Relaxed structures from a DFT study of Hf(NMe2)4 adsorbed on bare NiSi(010), in the setting Pnma, whose b is the shortest axis

They can include metastable forms and reference structures, such as a clean host or a free molecule. Learned potentials proposed many of the starting structures, and made any amorphous part.

A slab (8 C, 24 H, 1 Hf, 4 N, 80 Ni and 80 Si atoms), relaxed in r2SCAN+rVV10 with the first 64 atoms held:
197
Lattice="15.057 0 0 -1.2938 15.0013 0 0 0 31" pbc="T T F"
Si 0.959 0.353 5
Si 8.488 0.353 5
Si 4.033 0.986 5
Si 11.562 0.986 5
Ni 6.283 1.199 5
Ni 13.811 1.199 5
Ni 0.978 2.612 5
Ni 8.506 2.612 5
Si 4.4 4.103 5
Si 11.929 4.103 5
Si -0.054 4.736 5
Si 7.474 4.736 5
Ni 2.195 4.949 5
Ni 9.724 4.949 5
Ni 4.419 6.363 5
Ni 11.947 6.363 5
Si 0.312 7.853 5
Si 7.841 7.853 5
Si 3.386 8.487 5
Si 10.915 8.487 5
Ni 5.636 8.699 5
Ni 13.165 8.699 5
Ni 0.331 10.113 5
Ni 7.859 10.113 5
Si 3.753 11.604 5
Si 11.282 11.604 5
Si -0.701 12.237 5
Si 6.827 12.237 5
Ni 1.548 12.45 5
Ni 9.077 12.45 5
Ni 3.772 13.863 5
Ni 11.3 13.863 5
Ni 2.463 1.138 6.674
Ni 9.991 1.138 6.674
Ni 4.686 2.551 6.674
Ni 12.215 2.551 6.674
Si 6.936 2.764 6.674
Si 14.464 2.764 6.674
Si 2.482 3.398 6.674
Si 10.01 3.398 6.674
Ni 5.904 4.888 6.674
Ni 13.432 4.888 6.674
Ni 0.599 6.302 6.674
Ni 8.127 6.302 6.674
Si 2.848 6.515 6.674
Si 10.377 6.515 6.674
Si 5.922 7.148 6.674
Si 13.451 7.148 6.674
Ni 1.816 8.639 6.674
Ni 9.344 8.639 6.674
Ni 4.04 10.052 6.674
Ni 11.568 10.052 6.674
Si 6.289 10.265 6.674
Si 13.818 10.265 6.674
Si 1.835 10.898 6.674
Si 9.363 10.898 6.674
Ni 5.257 12.389 6.674
Ni 12.785 12.389 6.674
Ni -0.048 13.802 6.674
Ni 7.48 13.802 6.674
Si 2.201 14.015 6.674
Si 9.73 14.015 6.674
Si 5.275 14.649 6.674
Si 12.804 14.649 6.674
Si 8.368 0.468 8.192
Si 11.685 0.869 8.197
Si 11.794 4.222 8.19
Si 0.082 4.607 8.175
Si 0.187 7.985 8.176
Si 3.523 8.363 8.175
Si 3.627 11.731 8.182
Si 6.959 12.13 8.189
Ni 2.303 4.898 8.347
Ni 9.177 12.407 8.35
Si 1.045 0.277 8.442
Si 3.969 1.077 8.421
Ni 13.908 1.151 8.363
Ni 6.225 1.283 8.37
Ni 1.07 2.549 8.375
Ni 8.454 2.701 8.354
Si 4.494 4.036 8.423
Si 7.407 4.814 8.422
Ni 9.66 5.033 8.382
Ni 4.51 6.3 8.353
Ni 11.878 6.463 8.379
Si 7.935 7.804 8.416
Ni 5.74 8.649 8.364
Si 10.847 8.579 8.426
Ni 13.104 8.791 8.401
Ni 7.954 10.07 8.396
Ni 0.269 10.223 8.378
Si 11.368 11.535 8.44
Si -0.774 12.335 8.425
Ni 1.483 12.542 8.383
Ni 11.386 13.808 8.36
Ni 3.718 13.967 8.354
Ni 10.009 1.121 9.636
Ni 12.203 2.566 9.619
Ni 13.449 4.871 9.593
Ni 0.609 6.304 9.571
Ni 1.84 8.623 9.595
Ni 4.027 10.062 9.595
Ni 5.267 12.397 9.609
Ni 7.47 13.822 9.623
Si 14.424 2.845 9.901
Si 10.081 3.357 9.907
Si 2.824 6.588 9.899
Si 13.545 7.093 9.87
Si 6.23 10.363 9.889
Si 1.922 10.858 9.883
Si 9.696 14.063 9.909
Si 5.357 14.628 9.913
Ni 2.542 1.147 10.247
Si 6.976 2.678 10.176
Si 2.409 3.439 10.166
Ni 8.116 6.37 10.236
Si 10.409 6.511 10.199
Si 5.782 7.134 10.164
Si 13.83 10.274 10.171
Si 9.365 10.985 10.183
Ni 12.82 12.392 10.23
Si 2.22 13.957 10.166
Si 12.705 14.657 10.173
Ni 4.676 2.634 10.261
Ni 5.98 4.867 10.252
Ni 9.417 8.666 10.254
Ni 11.553 10.114 10.299
Ni -0.072 13.867 10.303
Ni 0.647 9.861 11.446
Ni 13.508 1.519 11.493
Ni 8.866 2.339 11.527
Ni 1.885 5.292 11.504
Ni 12.309 6.13 11.469
Si 0.514 7.542 11.477
Si 7.486 8.244 11.466
Ni 13.456 8.55 11.533
Ni 5.313 9.031 11.48
Ni 7.655 10.447 11.541
Ni 8.784 12.794 11.538
Ni 4.106 13.587 11.498
Si 8.745 0.01 11.596
Si 0.658 0.736 11.573
Si 4.416 0.719 11.624
Ni 6.621 0.995 11.621
Si 11.211 1.189 11.593
Ni 0.749 2.947 11.598
Si 12.163 3.8 11.558
Si 4.088 4.467 11.643
Si 7.857 4.461 11.625
Ni 10.047 4.78 11.573
Si -0.418 4.973 11.566
Ni 4.154 6.692 11.641
Si 3.003 8.717 11.583
Si 3.979 11.27 11.555
Ni 1.847 12.246 11.56
Si 6.479 12.466 11.565
Ni 11.06 14.147 11.611
Si -0.406 12.008 11.738
Si 11.249 8.286 11.781
Si 11.014 11.881 11.82
H 12.601 13.56 13.333
H 9.219 9.895 13.402
N -0.98 12.035 13.512
N 10.835 8.535 13.56
H 8.752 8.24 13.844
Hf 12.509 10.259 13.797
H -0.832 14.139 13.762
H 0.384 8.948 13.914
C 13.495 13.334 13.919
H 10.392 6.508 14.024
C 9.512 9.019 13.984
H 12.114 6.934 14.128
H 0.756 10.942 14.106
H 0.907 12.7 14.25
C 11.102 7.289 14.321
H 9.692 11.775 14.316
C 0.223 11.85 14.376
H -0.073 7.481 14.769
C -0.058 8.578 14.838
N 13.661 9.11 15.039
H 9.547 9.29 15.043
H 13.227 13.308 14.975
C 10.237 11.959 15.238
N 11.516 11.261 15.268
H 10.388 13.046 15.312
H 10.98 7.481 15.388
H -0.082 11.798 15.423
H 0.6 8.854 15.675
H 9.609 11.655 16.088
C 13.176 8.624 16.324
H 13.19 7.527 16.353
H 12.158 8.957 16.523
H 13.16 11.149 16.604
C 12.147 11.545 16.553
H 12.195 12.628 16.727
H 13.818 8.977 17.143
H 11.568 11.117 17.383

A slab (8 C, 24 H, 1 Hf, 4 N, 80 Ni and 80 Si atoms), relaxed in r2SCAN+rVV10 with the first 64 atoms held:
197
Lattice="15.057 0 0 -1.2938 15.0013 0 0 0 31" pbc="T T F"
Si 0.959 0.353 5
Si 8.488 0.353 5
Si 4.033 0.986 5
Si 11.562 0.986 5
Ni 6.283 1.199 5
Ni 13.811 1.199 5
Ni 0.978 2.612 5
Ni 8.506 2.612 5
Si 4.4 4.103 5
Si 11.929 4.103 5
Si -0.054 4.736 5
Si 7.474 4.736 5
Ni 2.195 4.949 5
Ni 9.724 4.949 5
Ni 4.419 6.363 5
Ni 11.947 6.363 5
Si 0.312 7.853 5
Si 7.841 7.853 5
Si 3.386 8.487 5
Si 10.915 8.487 5
Ni 5.636 8.699 5
Ni 13.165 8.699 5
Ni 0.331 10.113 5
Ni 7.859 10.113 5
Si 3.753 11.604 5
Si 11.282 11.604 5
Si -0.701 12.237 5
Si 6.827 12.237 5
Ni 1.548 12.45 5
Ni 9.077 12.45 5
Ni 3.772 13.863 5
Ni 11.3 13.863 5
Ni 2.463 1.138 6.674
Ni 9.991 1.138 6.674
Ni 4.686 2.551 6.674
Ni 12.215 2.551 6.674
Si 6.936 2.764 6.674
Si 14.464 2.764 6.674
Si 2.482 3.398 6.674
Si 10.01 3.398 6.674
Ni 5.904 4.888 6.674
Ni 13.432 4.888 6.674
Ni 0.599 6.302 6.674
Ni 8.127 6.302 6.674
Si 2.848 6.515 6.674
Si 10.377 6.515 6.674
Si 5.922 7.148 6.674
Si 13.451 7.148 6.674
Ni 1.816 8.639 6.674
Ni 9.344 8.639 6.674
Ni 4.04 10.052 6.674
Ni 11.568 10.052 6.674
Si 6.289 10.265 6.674
Si 13.818 10.265 6.674
Si 1.835 10.898 6.674
Si 9.363 10.898 6.674
Ni 5.257 12.389 6.674
Ni 12.785 12.389 6.674
Ni -0.048 13.802 6.674
Ni 7.48 13.802 6.674
Si 2.201 14.015 6.674
Si 9.73 14.015 6.674
Si 5.275 14.649 6.674
Si 12.804 14.649 6.674
Si 0.956 0.38 8.306
Si 8.479 0.369 8.32
Si 4.046 0.978 8.328
Si 11.568 0.968 8.319
Ni 6.29 1.212 8.333
Ni 13.814 1.209 8.311
Ni 1.008 2.617 8.33
Ni 8.515 2.619 8.328
Si 4.41 4.112 8.332
Si 11.918 4.118 8.319
Si -0.014 4.739 8.332
Si 7.483 4.739 8.331
Ni 9.722 4.963 8.34
Ni 4.421 6.371 8.331
Ni 5.631 8.708 8.34
Si 3.744 11.611 8.328
Si -0.692 12.242 8.323
Si 6.837 12.24 8.328
Ni 1.557 12.458 8.332
Ni 9.08 12.454 8.346
Ni 3.784 13.869 8.33
Ni 11.303 13.863 8.343
Ni 2.219 4.958 8.362
Ni 11.937 6.373 8.388
Si 0.372 7.855 8.37
Si 7.854 7.868 8.357
Si 3.369 8.494 8.367
Si 10.903 8.52 8.379
Ni 13.174 8.698 8.437
Ni 0.335 10.119 8.361
Ni 7.866 10.119 8.354
Si 11.271 11.591 8.363
Ni 12.219 2.544 9.942
Si 13.558 7.039 9.947
Ni -0.044 13.838 9.937
Ni 2.489 1.103 10.002
Ni 10 1.13 9.987
Ni 4.706 2.55 9.98
Si 14.476 2.694 9.995
Si 6.952 2.758 10.019
Si 2.522 3.351 10.011
Si 10.011 3.369 9.989
Ni 13.477 4.806 9.981
Ni 5.929 4.872 9.991
Ni 8.091 6.314 10.033
Si 2.887 6.504 10.048
Si 10.319 6.533 10.034
Si 5.886 7.136 10.009
Ni 4.02 10.075 10.013
Si 6.258 10.3 10.002
Si 13.768 10.375 9.99
Si 1.846 10.897 10.021
Ni 5.253 12.404 9.972
Ni 12.778 12.44 9.996
Ni 7.459 13.832 9.977
Si 2.214 14.017 10.007
Si 9.715 14.047 10.011
Si 5.269 14.659 10.012
Si 12.81 14.687 10.001
Ni 0.641 6.308 10.111
Ni 1.836 8.625 10.127
Ni 9.365 8.645 10.12
Ni 11.51 10.089 10.137
Si 9.319 10.913 10.051
Ni 12.037 6.332 11.41
Ni 13.197 8.686 11.364
Ni 1.04 2.547 11.541
Si 0.078 4.558 11.52
Ni 2.289 4.913 11.541
Ni 9.751 4.938 11.521
Ni 5.638 8.76 11.547
Ni 0.28 10.229 11.501
Ni 1.578 12.491 11.537
Ni 9.03 12.546 11.549
Si 8.423 0.36 11.644
Si 4.074 0.94 11.645
Ni 6.311 1.228 11.565
Ni 13.837 1.223 11.581
Ni 8.552 2.614 11.564
Si 11.848 4.083 11.59
Si 7.509 4.64 11.646
Ni 4.479 6.357 11.591
Si 7.693 7.959 11.557
Ni 7.818 10.198 11.564
Si 11.157 11.801 11.568
Si -0.666 12.33 11.643
Ni 3.803 13.899 11.563
Ni 11.309 13.993 11.557
Si 0.88 0.293 11.675
Si 11.571 1.025 11.665
Si 4.398 4.086 11.661
Si 0.251 7.947 11.729
Si 3.471 8.4 11.661
Si 11.014 8.356 11.734
Si 3.715 11.653 11.656
Si 6.789 12.224 11.662
N 0.356 7.762 13.583
N 10.706 8.388 13.556
H 10.272 6.312 13.724
H 8.845 7.378 13.749
H 0.559 9.892 13.707
H 9.107 9.758 13.831
H 10.712 10.498 13.791
H 12.872 11.024 13.808
H 13.785 4.782 13.885
H 0.621 5.672 13.868
Hf 13.058 7.994 13.911
H 2.07 8.981 13.932
H 2.101 6.628 14.002
C 9.889 7.271 14.077
C 0.993 8.982 14.144
C 10.157 9.626 14.133
C 1.027 6.614 14.224
H 12.387 4.272 14.819
C 13.267 4.928 14.834
C 13.133 10.911 14.864
N 12.88 6.312 15.016
H -0.97 11.434 15.016
H 9.895 7.292 15.168
H 0.839 9.013 15.224
N 13.238 9.51 15.229
H 10.21 9.578 15.225
H 0.885 6.672 15.307
H 12.368 11.427 15.46
H 13.928 4.591 15.644
H 11.282 5.783 16.291
C 12.152 6.452 16.272
H 11.79 7.473 16.419
C 13.627 9.377 16.622
H -0.54 9.985 16.832
H 13.865 8.343 16.874
H 12.788 6.195 17.13
H 12.833 9.723 17.299

A slab (80 Ni and 80 Si atoms), relaxed in r2SCAN+rVV10 with the first 64 atoms held:
160
Lattice="15.057 0 0 -1.2938 15.0013 0 0 0 24" pbc="T T F"
Si 0.959 0.353 5
Si 8.488 0.353 5
Si 4.033 0.986 5
Si 11.562 0.986 5
Ni 6.283 1.199 5
Ni 13.811 1.199 5
Ni 0.978 2.612 5
Ni 8.506 2.612 5
Si 4.4 4.103 5
Si 11.929 4.103 5
Si -0.054 4.736 5
Si 7.474 4.736 5
Ni 2.195 4.949 5
Ni 9.724 4.949 5
Ni 4.419 6.363 5
Ni 11.947 6.363 5
Si 0.312 7.853 5
Si 7.841 7.853 5
Si 3.386 8.487 5
Si 10.915 8.487 5
Ni 5.636 8.699 5
Ni 13.165 8.699 5
Ni 0.331 10.113 5
Ni 7.859 10.113 5
Si 3.753 11.604 5
Si 11.282 11.604 5
Si -0.701 12.237 5
Si 6.827 12.237 5
Ni 1.548 12.45 5
Ni 9.077 12.45 5
Ni 3.772 13.863 5
Ni 11.3 13.863 5
Ni 2.463 1.138 6.674
Ni 9.991 1.138 6.674
Ni 4.686 2.551 6.674
Ni 12.215 2.551 6.674
Si 6.936 2.764 6.674
Si 14.464 2.764 6.674
Si 2.482 3.398 6.674
Si 10.01 3.398 6.674
Ni 5.904 4.888 6.674
Ni 13.432 4.888 6.674
Ni 0.599 6.302 6.674
Ni 8.127 6.302 6.674
Si 2.848 6.515 6.674
Si 10.377 6.515 6.674
Si 5.922 7.148 6.674
Si 13.451 7.148 6.674
Ni 1.816 8.639 6.674
Ni 9.344 8.639 6.674
Ni 4.04 10.052 6.674
Ni 11.568 10.052 6.674
Si 6.289 10.265 6.674
Si 13.818 10.265 6.674
Si 1.835 10.898 6.674
Si 9.363 10.898 6.674
Ni 5.257 12.389 6.674
Ni 12.785 12.389 6.674
Ni -0.048 13.802 6.674
Ni 7.48 13.802 6.674
Si 2.201 14.015 6.674
Si 9.73 14.015 6.674
Si 5.275 14.649 6.674
Si 12.804 14.649 6.674
Si 8.371 0.459 8.201
Si 11.678 0.878 8.201
Si 11.812 4.21 8.201
Si 0.062 4.629 8.201
Si 0.196 7.96 8.201
Si 3.503 8.379 8.201
Si 3.637 11.711 8.201
Si 6.945 12.13 8.2
Si 1.044 0.298 8.423
Si 3.971 1.065 8.422
Ni 13.902 1.156 8.354
Ni 6.228 1.274 8.368
Ni 1.058 2.564 8.368
Ni 8.456 2.699 8.354
Si 4.485 4.048 8.422
Si 7.412 4.816 8.423
Ni 2.285 4.907 8.354
Ni 9.668 5.026 8.368
Ni 4.499 6.314 8.368
Ni 11.897 6.449 8.354
Si 7.926 7.798 8.423
Si 10.853 8.566 8.422
Ni 5.727 8.656 8.354
Ni 13.11 8.776 8.368
Ni 7.94 10.064 8.368
Ni 0.281 10.199 8.354
Si 11.366 11.549 8.422
Si -0.764 12.316 8.423
Ni 9.168 12.407 8.354
Ni 1.493 12.526 8.368
Ni 11.382 13.815 8.368
Ni 3.722 13.95 8.354
Ni 10.004 1.13 9.646
Ni 12.206 2.563 9.645
Ni 13.444 4.881 9.646
Ni 0.589 6.314 9.646
Ni 1.828 8.631 9.645
Ni 4.032 10.063 9.644
Ni 5.27 12.381 9.644
Ni 7.473 13.813 9.646
Si 14.428 2.836 9.915
Si 10.084 3.367 9.915
Si 2.811 6.587 9.915
Si 13.525 7.118 9.915
Si 6.254 10.335 9.915
Si 1.91 10.867 9.914
Si 9.694 14.086 9.916
Si 5.351 14.617 9.915
Ni 2.534 1.135 10.247
Ni 4.678 2.622 10.247
Si 6.971 2.694 10.16
Si 2.41 3.426 10.159
Ni 5.975 4.885 10.248
Ni 8.118 6.372 10.248
Si 10.41 6.444 10.159
Si 5.848 7.175 10.161
Ni 9.415 8.637 10.246
Ni 11.56 10.122 10.246
Si 13.853 10.193 10.16
Si 9.29 10.927 10.159
Ni 12.857 12.386 10.248
Ni -0.056 13.872 10.247
Si 2.237 13.944 10.161
Si 12.73 14.676 10.161
Ni 13.525 1.516 11.521
Ni 8.847 2.354 11.52
Ni 1.91 5.267 11.521
Ni 12.287 6.104 11.52
Ni 5.349 9.017 11.52
Ni 0.673 9.853 11.521
Ni 8.791 12.766 11.522
Ni 4.114 13.604 11.521
Si 8.719 0.028 11.593
Si 0.66 0.697 11.625
Si 4.404 0.718 11.626
Ni 6.603 1.014 11.602
Si 11.22 1.188 11.593
Ni 0.768 2.914 11.602
Si 12.157 3.779 11.592
Si 4.102 4.449 11.627
Si 7.842 4.467 11.628
Ni 10.041 4.765 11.602
Si -0.397 4.937 11.592
Ni 4.205 6.667 11.603
Si 0.543 7.529 11.594
Si 7.54 8.198 11.627
Si 11.283 8.217 11.625
Ni 13.484 8.515 11.604
Si 3.042 8.69 11.593
Ni 7.649 10.415 11.604
Si 3.985 11.279 11.591
Si 10.982 11.948 11.627
Si -0.331 11.967 11.626
Ni 1.869 12.264 11.603
Si 6.485 12.437 11.592
Ni 11.089 14.165 11.604

A slab (8 C, 24 H, 1 Hf, 4 N, 80 Ni and 80 Si atoms), relaxed in rev-vdW-DF2 with the first 64 atoms held:
197
Lattice="15.1925 0 0 -1.3054 15.1363 0 0 0 31.279" pbc="T T F"
Si 0.968 0.356 5.045
Si 8.564 0.356 5.045
Si 4.069 0.995 5.045
Si 11.666 0.995 5.045
Ni 6.34 1.21 5.045
Ni 13.935 1.21 5.045
Ni 0.987 2.635 5.045
Ni 8.583 2.635 5.045
Si 4.44 4.14 5.045
Si 12.036 4.14 5.045
Si -0.054 4.779 5.045
Si 7.541 4.779 5.045
Ni 2.215 4.993 5.045
Ni 9.812 4.993 5.045
Ni 4.459 6.42 5.045
Ni 12.055 6.42 5.045
Si 0.315 7.924 5.045
Si 7.912 7.924 5.045
Si 3.417 8.563 5.045
Si 11.013 8.563 5.045
Ni 5.687 8.777 5.045
Ni 13.284 8.777 5.045
Ni 0.334 10.204 5.045
Ni 7.93 10.204 5.045
Si 3.787 11.708 5.045
Si 11.383 11.708 5.045
Si -0.707 12.347 5.045
Si 6.888 12.347 5.045
Ni 1.562 12.562 5.045
Ni 9.159 12.562 5.045
Ni 3.806 13.988 5.045
Ni 11.402 13.988 5.045
Ni 2.485 1.148 6.734
Ni 10.081 1.148 6.734
Ni 4.728 2.574 6.734
Ni 12.325 2.574 6.734
Si 6.998 2.789 6.734
Si 14.594 2.789 6.734
Si 2.504 3.429 6.734
Si 10.1 3.429 6.734
Ni 5.957 4.932 6.734
Ni 13.553 4.932 6.734
Ni 0.604 6.359 6.734
Ni 8.2 6.359 6.734
Si 2.874 6.574 6.734
Si 10.47 6.574 6.734
Si 5.975 7.212 6.734
Si 13.572 7.212 6.734
Ni 1.832 8.717 6.734
Ni 9.428 8.717 6.734
Ni 4.076 10.143 6.734
Ni 11.672 10.143 6.734
Si 6.346 10.357 6.734
Si 13.942 10.357 6.734
Si 1.851 10.996 6.734
Si 9.447 10.996 6.734
Ni 5.304 12.5 6.734
Ni 12.9 12.5 6.734
Ni -0.048 13.926 6.734
Ni 7.547 13.926 6.734
Si 2.221 14.141 6.734
Si 9.818 14.141 6.734
Si 5.323 14.781 6.734
Si 12.919 14.781 6.734
Si 8.463 0.469 8.277
Si 11.784 0.899 8.282
Si 11.922 4.256 8.275
Si 0.075 4.669 8.261
Si 0.21 8.051 8.262
Si 3.545 8.458 8.262
Si 3.68 11.83 8.268
Si 7.014 12.257 8.274
Ni 14.029 1.164 8.431
Ni 6.291 1.289 8.438
Ni 1.073 2.582 8.443
Ni 8.531 2.724 8.425
Ni 2.32 4.943 8.417
Ni 9.757 5.073 8.448
Ni 4.544 6.367 8.422
Ni 11.987 6.519 8.45
Ni 5.787 8.73 8.43
Ni 0.274 10.311 8.447
Ni 9.256 12.52 8.42
Ni 11.483 13.942 8.43
Ni 3.753 14.089 8.422
Si 1.063 0.294 8.512
Si 4.018 1.095 8.49
Si 4.543 4.087 8.493
Si 7.486 4.868 8.491
Si 8.013 7.887 8.486
Si 10.956 8.666 8.496
Ni 13.23 8.864 8.468
Ni 8.021 10.168 8.464
Si 11.477 11.654 8.51
Si -0.767 12.457 8.496
Ni 1.506 12.649 8.453
Ni 12.309 2.595 9.739
Ni 13.576 4.914 9.716
Ni 0.611 6.363 9.69
Ni 1.86 8.695 9.722
Ni 4.061 10.155 9.714
Ni 5.318 12.503 9.726
Ni 7.532 13.951 9.74
Ni 10.103 1.13 9.753
Si 14.552 2.854 9.986
Si 10.155 3.387 9.993
Si 2.849 6.627 9.985
Si 13.653 7.16 9.957
Si 6.285 10.437 9.971
Si 1.927 10.95 9.967
Si 9.778 14.177 9.989
Si 5.386 14.755 9.996
Si 2.433 3.468 10.245
Si 5.845 7.204 10.238
Si 13.947 10.363 10.244
Si 2.242 14.087 10.243
Ni 2.565 1.159 10.319
Ni 4.723 2.654 10.332
Si 7.037 2.706 10.254
Ni 6.032 4.916 10.325
Ni 8.191 6.426 10.308
Si 10.498 6.562 10.275
Ni 9.502 8.741 10.334
Si 9.44 11.075 10.263
Ni 12.937 12.507 10.308
Si 12.825 14.793 10.251
Ni 11.653 10.205 10.37
Ni -0.069 13.992 10.381
Ni 13.652 1.511 11.602
Ni 8.919 2.381 11.634
Ni 1.929 5.313 11.615
Ni 12.398 6.204 11.576
Si 0.486 7.633 11.6
Si 7.579 8.291 11.595
Ni 13.559 8.643 11.635
Ni 5.386 9.091 11.592
Ni 0.624 9.971 11.552
Ni 7.729 10.518 11.634
Ni 1.845 12.369 11.645
Ni 8.883 12.888 11.64
Ni 4.121 13.728 11.608
Si 8.788 0.033 11.721
Si 0.691 0.723 11.691
Si 4.43 0.748 11.74
Ni 6.655 1.015 11.709
Si 11.336 1.171 11.716
Ni 0.769 2.952 11.69
Si 12.239 3.859 11.684
Si 7.9 4.524 11.739
Ni 10.112 4.833 11.669
Si -0.394 4.989 11.695
Ni 4.217 6.72 11.726
Si 3.064 8.753 11.713
Si 3.981 11.391 11.682
Si 6.559 12.546 11.69
Ni 11.172 14.254 11.695
Si 4.154 4.477 11.755
Si -0.421 12.128 11.831
Si 11.339 8.377 11.875
Si 11.135 11.976 11.906
H 12.697 13.67 13.44
H 9.307 9.988 13.504
N -0.991 12.161 13.624
N 10.942 8.635 13.673
H -0.861 14.282 13.836
Hf 12.644 10.357 13.896
H 8.852 8.32 13.956
H 0.349 9.056 14.034
C 13.609 13.462 14.02
C 9.612 9.111 14.095
H 10.502 6.603 14.164
H 12.239 7.032 14.23
H 0.767 11.081 14.208
H 9.801 11.889 14.341
C 11.224 7.392 14.442
H 0.897 12.851 14.369
C 0.218 11.986 14.489
H -0.095 7.585 14.917
C -0.082 8.692 14.976
H 13.357 13.457 15.089
N 13.771 9.227 15.193
H 9.64 9.386 15.162
N 11.615 11.39 15.341
C 10.321 12.068 15.288
H 10.451 13.164 15.386
H 11.121 7.595 15.517
H -0.087 11.921 15.545
H 0.595 8.979 15.806
H 9.668 11.735 16.12
H 13.318 7.654 16.54
C 13.296 8.759 16.492
C 12.227 11.7 16.634
H 12.27 9.09 16.693
H 13.249 11.309 16.709
H 12.267 12.795 16.791
H 13.947 9.131 17.308
H 11.632 11.282 17.47

A slab (8 C, 24 H, 1 Hf, 4 N, 80 Ni and 80 Si atoms), relaxed in vdW-DF2 with the first 64 atoms held:
197
Lattice="15.6532 0 0 -1.345 15.5953 0 0 0 32.2276" pbc="T T F"
Si 0.997 0.367 5.198
Si 8.824 0.367 5.198
Si 4.193 1.025 5.198
Si 12.02 1.025 5.198
Ni 6.532 1.247 5.198
Ni 14.358 1.247 5.198
Ni 1.017 2.715 5.198
Ni 8.843 2.715 5.198
Si 4.574 4.266 5.198
Si 12.401 4.266 5.198
Si -0.056 4.923 5.198
Si 7.77 4.923 5.198
Ni 2.282 5.145 5.198
Ni 10.109 5.145 5.198
Ni 4.594 6.615 5.198
Ni 12.42 6.615 5.198
Si 0.324 8.164 5.198
Si 8.151 8.164 5.198
Si 3.52 8.823 5.198
Si 11.347 8.823 5.198
Ni 5.859 9.043 5.198
Ni 13.686 9.043 5.198
Ni 0.344 10.514 5.198
Ni 8.17 10.514 5.198
Si 3.902 12.063 5.198
Si 11.729 12.063 5.198
Si -0.729 12.722 5.198
Si 7.097 12.722 5.198
Ni 1.609 12.943 5.198
Ni 9.436 12.943 5.198
Ni 3.921 14.412 5.198
Ni 11.748 14.412 5.198
Ni 2.56 1.183 6.938
Ni 10.387 1.183 6.938
Ni 4.872 2.652 6.938
Ni 12.699 2.652 6.938
Si 7.211 2.873 6.938
Si 15.037 2.873 6.938
Si 2.58 3.533 6.938
Si 10.406 3.533 6.938
Ni 6.138 5.082 6.938
Ni 13.964 5.082 6.938
Ni 0.623 6.552 6.938
Ni 8.449 6.552 6.938
Si 2.961 6.773 6.938
Si 10.788 6.773 6.938
Si 6.157 7.431 6.938
Si 13.984 7.431 6.938
Ni 1.888 8.981 6.938
Ni 9.714 8.981 6.938
Ni 4.2 10.45 6.938
Ni 12.026 10.45 6.938
Si 6.538 10.672 6.938
Si 14.365 10.672 6.938
Si 1.908 11.33 6.938
Si 9.734 11.33 6.938
Ni 5.465 12.88 6.938
Ni 13.291 12.88 6.938
Ni -0.05 14.349 6.938
Ni 7.776 14.349 6.938
Si 2.288 14.57 6.938
Si 10.115 14.57 6.938
Si 5.484 15.229 6.938
Si 13.311 15.229 6.938
Si 8.822 0.416 8.635
Si 4.229 1.046 8.646
Si 12.062 1.04 8.639
Si 4.591 4.296 8.646
Si 12.395 4.314 8.63
Si -0.009 4.91 8.62
Si 7.795 4.929 8.64
Ni 2.312 5.113 8.65
Ni 10.112 5.125 8.646
Ni 4.583 6.62 8.643
Si 0.33 8.227 8.613
Si 8.187 8.223 8.643
Si 3.577 8.818 8.62
Si 3.908 12.116 8.633
Si 7.147 12.741 8.641
Si 1.009 0.373 8.684
Ni 6.545 1.23 8.662
Ni 14.382 1.216 8.666
Ni 0.996 2.715 8.659
Ni 8.809 2.739 8.664
Ni 12.38 6.64 8.686
Si 11.354 8.844 8.682
Ni 5.89 9.019 8.657
Ni 13.687 9.027 8.676
Ni 8.155 10.538 8.679
Ni 0.309 10.554 8.685
Si 11.755 12.093 8.672
Si -0.714 12.769 8.69
Ni 1.614 12.928 8.677
Ni 9.467 12.91 8.682
Ni 3.889 14.441 8.656
Ni 11.725 14.424 8.664
Ni 14.018 5.065 10.346
Ni 0.638 6.577 10.276
Ni 8.419 6.6 10.337
Si 14.052 7.368 10.33
Ni 1.965 8.955 10.337
Ni 4.196 10.488 10.336
Si 1.984 11.271 10.343
Ni 5.515 12.882 10.347
Ni 2.619 1.185 10.383
Ni 10.431 1.191 10.355
Ni 4.851 2.717 10.4
Ni 12.67 2.727 10.352
Si 7.163 2.885 10.406
Si 14.987 2.917 10.362
Si 2.598 3.501 10.388
Si 10.414 3.5 10.378
Ni 6.196 5.06 10.393
Si 2.937 6.782 10.365
Si 10.712 6.771 10.384
Si 6.138 7.365 10.379
Ni 11.99 10.488 10.417
Si 6.472 10.707 10.358
Si 14.276 10.725 10.361
Si 9.802 11.285 10.423
Ni 7.745 14.424 10.371
Si 2.223 14.597 10.387
Si 10.049 14.612 10.352
Si 5.493 15.194 10.386
Si 13.311 15.18 10.399
Ni 9.816 8.956 10.55
Ni 13.338 12.866 10.506
Ni -0.099 14.408 10.521
Ni 12.448 6.658 11.813
Ni 0.355 10.518 11.777
Ni 6.565 1.239 11.927
Ni 14.363 1.288 11.869
Ni 0.993 2.82 11.908
Ni 8.847 2.758 11.925
Ni 10.149 5.144 11.925
Ni 2.304 5.166 11.91
Ni 4.569 6.657 11.937
Si 0.276 8.216 11.939
Si 8.004 8.265 11.949
Ni 5.853 9.054 11.882
Ni 13.77 9.052 11.863
Ni 8.141 10.57 11.853
Ni 1.66 12.905 11.854
Ni 9.478 12.977 11.866
Ni 3.904 14.424 11.895
Ni 11.692 14.485 11.885
Si 0.925 0.562 12.038
Si 7.197 12.677 12.026
Si 8.756 0.466 12.071
Si 4.293 0.95 12.074
Si 12.086 1.001 12.059
Si 4.49 4.366 12.081
Si 12.343 4.371 12.063
Si 0.014 4.927 12.076
Si 7.868 4.869 12.083
Si 3.582 8.767 12.079
Si 3.844 12.125 12.063
Si 11.539 8.775 12.244
Si 11.687 12.159 12.188
Si -0.62 12.599 12.197
H 12.935 14.136 13.948
H 9.531 10.411 14.023
N 11.221 9.093 14.13
N 14.501 12.66 14.055
H -1.112 14.794 14.313
H 9.128 8.743 14.464
H 0.361 9.592 14.481
Hf 12.881 10.816 14.493
C 13.862 13.954 14.493
H 10.804 7.038 14.622
C 9.863 9.544 14.593
H 0.676 11.664 14.612
H 12.526 7.47 14.675
H 10.178 12.436 14.787
H 0.719 13.42 14.81
C 11.52 7.819 14.896
C 0.093 12.527 14.913
H -0.013 8.114 15.364
C -0.049 9.211 15.412
N 14.226 9.688 15.623
H 13.638 13.912 15.559
H 9.91 9.807 15.653
C 10.602 12.61 15.773
H 10.764 13.692 15.878
H 11.427 8.013 15.966
N 11.878 11.875 15.954
H -0.2 12.42 15.961
H 0.603 9.532 16.239
H 9.867 12.303 16.53
H 13.797 8.067 16.943
C 13.751 9.164 16.928
H 12.723 9.46 17.133
C 12.41 12.157 17.305
H 13.406 11.737 17.438
H 12.476 13.241 17.471
H 14.382 9.534 17.748
H 11.752 11.747 18.084
